Relaxed structures: Cu3AsS4

In Cu3AsS4, one Cu atom in 12 (site 1 of 2) was replaced by Ga, Se or In. All runs used one cell of 32 atoms, in which the atoms and the lattice relaxed.

Cu3AsS4 (I-42m), relaxed in r2SCAN+D4:
{"group": "I-42m", "cell": {"a": 5.236, "c": 10.433}, "sites": [["As", "2b", 0, 0, 0.5], ["Cu", "2a", 0, 0, 0], ["Cu", "4d", 0, 0.5, 0.25], ["S", "8i", 0.2473, 0.2473, 0.6259]]}

Ga substituting for Cu (site 1 of 2) in Cu3AsS4 (I-42m), 1 in 12, relaxed in r2SCAN:
{"group": "I-4m2", "cell": {"a": 7.521, "c": 21.085}, "sites": [["As", "4e", 0, 0, 0.2523], ["As", "4f", 0, 0.5, 0.5043], ["Cu", "2b", 0, 0, 0.5], ["Cu", "2c", 0, 0.5, 0.25], ["Cu", "2d", 0, 0.5, 0.75], ["Cu", "16j", 0.2467, 0.252, 0.8726], ["Ga", "2a", 0, 0, 0], ["S", "8i", 0, 0.2375, 0.067], ["S", "8i", 0, 0.2472, 0.8103], ["S", "8i", 0, 0.2482, 0.5661], ["S", "8i", 0, 0.2523, 0.3137]]}

Ga substituting for Cu (site 1 of 2) in Cu3AsS4 (I-42m), 1 in 12, relaxed in PBEsol:
{"group": "I-4m2", "cell": {"a": 7.478, "c": 20.875}, "sites": [["As", "4e", 0, 0, 0.252], ["As", "4f", 0, 0.5, 0.5049], ["Cu", "2b", 0, 0, 0.5], ["Cu", "2c", 0, 0.5, 0.25], ["Cu", "2d", 0, 0.5, 0.75], ["Cu", "16j", 0.2474, 0.2523, 0.8728], ["Ga", "2a", 0, 0, 0], ["S", "8i", 0, 0.2404, 0.0676], ["S", "8i", 0, 0.2427, 0.5666], ["S", "8i", 0, 0.2518, 0.8117], ["S", "8i", 0, 0.2567, 0.3143]]}

Ga substituting for Cu (site 1 of 2) in Cu3AsS4 (I-42m), 1 in 12, relaxed in r2SCAN+D4:
{"group": "I-4m2", "cell": {"a": 7.487, "c": 20.983}, "sites": [["As", "4e", 0, 0, 0.2523], ["As", "4f", 0, 0.5, 0.5042], ["Cu", "2b", 0, 0, 0.5], ["Cu", "2c", 0, 0.5, 0.25], ["Cu", "2d", 0, 0.5, 0.75], ["Cu", "16j", 0.2468, 0.2521, 0.8726], ["Ga", "2a", 0, 0, 0], ["S", "8i", 0, 0.2378, 0.0671], ["S", "8i", 0, 0.2473, 0.8104], ["S", "8i", 0, 0.2477, 0.566], ["S", "8i", 0, 0.2524, 0.3136]]}

Ga substituting for Cu (site 1 of 2) in Cu3AsS4 (I-42m), 1 in 12, relaxed in HSE06:
{"group": "I-4m2", "cell": {"a": 7.581, "c": 21.078}, "sites": [["As", "4e", 0, 0, 0.2525], ["As", "4f", 0, 0.5, 0.5021], ["Cu", "2b", 0, 0, 0.5], ["Cu", "2c", 0, 0.5, 0.25], ["Cu", "2d", 0, 0.5, 0.75], ["Cu", "16j", 0.2447, 0.2518, 0.8729], ["Ga", "2a", 0, 0, 0], ["S", "8i", 0, 0.2381, 0.065], ["S", "8i", 0, 0.2389, 0.8083], ["S", "8i", 0, 0.2419, 0.3127], ["S", "8i", 0, 0.2576, 0.5643]]}

Se substituting for Cu (site 1 of 2) in Cu3AsS4 (I-42m), 1 in 12, relaxed in r2SCAN:
32
Lattice="5.2755 -5.2757 0.3207 5.2357 5.2371 -0.0291 0.2675 4.9153 10.7186" pbc="T T T"
Cu 5.192 0.065 0.163
Se 5.362 4.583 0.445
S 6.54 -1.312 1.483
S 3.971 1.245 1.585
S 7.013 3.457 1.745
S 9.636 0.74 2.007
Cu 2.923 -0.188 2.894
Cu 5.437 2.263 2.9
Cu 5.608 -2.783 2.97
Cu 7.968 -0.403 3.051
S 1.531 1.138 4.125
S 4.101 3.671 4.12
S 4.167 -1.535 4.254
S 6.731 1.035 4.292
As 5.321 5.145 5.375
Cu 2.785 2.435 5.519
As 5.418 -0.228 5.646
Cu 8.037 2.437 5.56
S 1.415 3.8 6.739
S 6.6 3.862 6.709
S 3.995 6.439 6.694
S 4.087 1.144 6.894
Cu 5.238 7.821 8.016
Cu 5.268 2.671 8.097
Cu 2.632 5.196 8.06
Cu 7.778 5.233 8.065
S 6.587 1.4 9.443
S 3.928 3.912 9.437
S 9.043 3.898 9.402
S 6.531 6.545 9.441
As 3.127 2.112 10.608
As 8.074 2.37 10.763

Se substituting for Cu (site 1 of 2) in Cu3AsS4 (I-42m), 1 in 12, relaxed in PBEsol:
32
Lattice="5.2122 -5.2327 0.3091 5.2011 5.2216 -0.0439 0.2551 4.8802 10.5642" pbc="T T T"
Cu 5.166 0.056 0.139
Se 5.164 4.453 0.311
S 6.48 -1.283 1.486
S 3.921 1.194 1.566
S 6.93 3.451 1.692
S 9.501 0.765 1.892
Cu 5.377 2.263 2.815
Cu 5.527 -2.791 2.886
Cu 2.857 -0.22 2.854
Cu 7.884 -0.337 3.005
S 1.531 1.158 4.029
S 4.037 3.644 4.01
S 4.096 -1.57 4.152
S 6.667 1.081 4.208
As 5.263 5.135 5.272
Cu 2.753 2.436 5.423
Cu 7.962 2.449 5.476
As 5.349 -0.221 5.555
S 6.562 3.85 6.62
S 3.924 6.424 6.626
S 1.436 3.768 6.674
S 4.049 1.219 6.81
Cu 7.685 5.307 7.887
Cu 5.184 7.804 7.874
Cu 5.304 2.642 8.029
Cu 2.625 5.157 7.983
S 8.947 3.973 9.189
S 3.932 3.884 9.304
S 6.423 6.516 9.306
S 6.551 1.368 9.391
As 3.101 2.071 10.493
As 8.095 2.403 10.65

Se substituting for Cu (site 1 of 2) in Cu3AsS4 (I-42m), 1 in 12, relaxed in r2SCAN+D4:
32
Lattice="5.2387 -5.2441 0.3206 5.2064 5.2128 -0.0317 0.2679 4.8849 10.6631" pbc="T T T"
Cu 5.161 0.071 0.155
Se 5.311 4.519 0.421
S 6.498 -1.288 1.481
S 3.916 1.239 1.566
S 6.986 3.417 1.731
S 9.58 0.74 1.976
Cu 5.575 -2.77 2.945
Cu 2.889 -0.201 2.883
Cu 5.394 2.242 2.87
Cu 7.924 -0.386 3.037
S 1.52 1.134 4.105
S 4.077 3.652 4.091
S 4.143 -1.53 4.231
S 6.687 1.038 4.269
As 5.285 5.121 5.343
Cu 2.775 2.422 5.491
Cu 7.99 2.429 5.531
As 5.386 -0.227 5.618
S 1.414 3.779 6.708
S 6.564 3.845 6.67
S 3.966 6.408 6.667
S 4.069 1.147 6.864
Cu 2.614 5.167 8.031
Cu 7.723 5.224 8.012
Cu 5.205 7.788 7.972
Cu 5.254 2.659 8.063
S 6.543 1.39 9.425
S 3.91 3.891 9.393
S 8.989 3.906 9.351
S 6.483 6.516 9.396
As 3.126 2.082 10.556
As 8.037 2.372 10.72

In substituting for Cu (site 1 of 2) in Cu3AsS4 (I-42m), 1 in 12, relaxed in r2SCAN:
{"group": "I-4m2", "cell": {"a": 7.555, "c": 21.22}, "sites": [["As", "4e", 0, 0, 0.2492], ["As", "4f", 0, 0.5, 0.5066], ["Cu", "2b", 0, 0, 0.5], ["Cu", "2c", 0, 0.5, 0.25], ["Cu", "2d", 0, 0.5, 0.75], ["Cu", "16j", 0.243, 0.2492, 0.6288], ["In", "2a", 0, 0, 0], ["S", "8i", 0, 0.2399, 0.5664], ["S", "8i", 0, 0.2483, 0.3108], ["S", "8i", 0, 0.2505, 0.8121], ["S", "8i", 0, 0.2607, 0.0711]]}

In substituting for Cu (site 1 of 2) in Cu3AsS4 (I-42m), 1 in 12, relaxed in PBEsol:
{"group": "I-4m2", "cell": {"a": 7.512, "c": 20.982}, "sites": [["As", "4e", 0, 0, 0.2488], ["As", "4f", 0, 0.5, 0.5069], ["Cu", "2b", 0, 0, 0.5], ["Cu", "2c", 0, 0.5, 0.25], ["Cu", "2d", 0, 0.5, 0.75], ["Cu", "16j", 0.2431, 0.2486, 0.6285], ["In", "2a", 0, 0, 0], ["S", "8i", 0, 0.236, 0.5667], ["S", "8i", 0, 0.2522, 0.3115], ["S", "8i", 0, 0.2553, 0.8134], ["S", "8i", 0, 0.2633, 0.0715]]}

In substituting for Cu (site 1 of 2) in Cu3AsS4 (I-42m), 1 in 12, relaxed in r2SCAN+D4:
{"group": "I-4m2", "cell": {"a": 7.521, "c": 21.125}, "sites": [["As", "4e", 0, 0, 0.2491], ["As", "4f", 0, 0.5, 0.5067], ["Cu", "2b", 0, 0, 0.5], ["Cu", "2c", 0, 0.5, 0.25], ["Cu", "2d", 0, 0.5, 0.75], ["Cu", "16j", 0.2431, 0.2491, 0.6288], ["In", "2a", 0, 0, 0], ["S", "8i", 0, 0.2393, 0.5665], ["S", "8i", 0, 0.2484, 0.3107], ["S", "8i", 0, 0.2506, 0.8121], ["S", "8i", 0, 0.2614, 0.0712]]}

In substituting for Cu (site 1 of 2) in Cu3AsS4 (I-42m), 1 in 12, relaxed in HSE06:
{"group": "I-4m2", "cell": {"a": 7.61, "c": 21.27}, "sites": [["As", "4e", 0, 0, 0.25], ["As", "4f", 0, 0.5, 0.5047], ["Cu", "2b", 0, 0, 0.5], ["Cu", "2c", 0, 0.5, 0.25], ["Cu", "2d", 0, 0.5, 0.75], ["Cu", "16j", 0.2435, 0.2512, 0.6286], ["In", "2a", 0, 0, 0], ["S", "8i", 0, 0.2395, 0.31], ["S", "8i", 0, 0.2401, 0.8096], ["S", "8i", 0, 0.2501, 0.5652], ["S", "8i", 0, 0.2586, 0.0694]]}
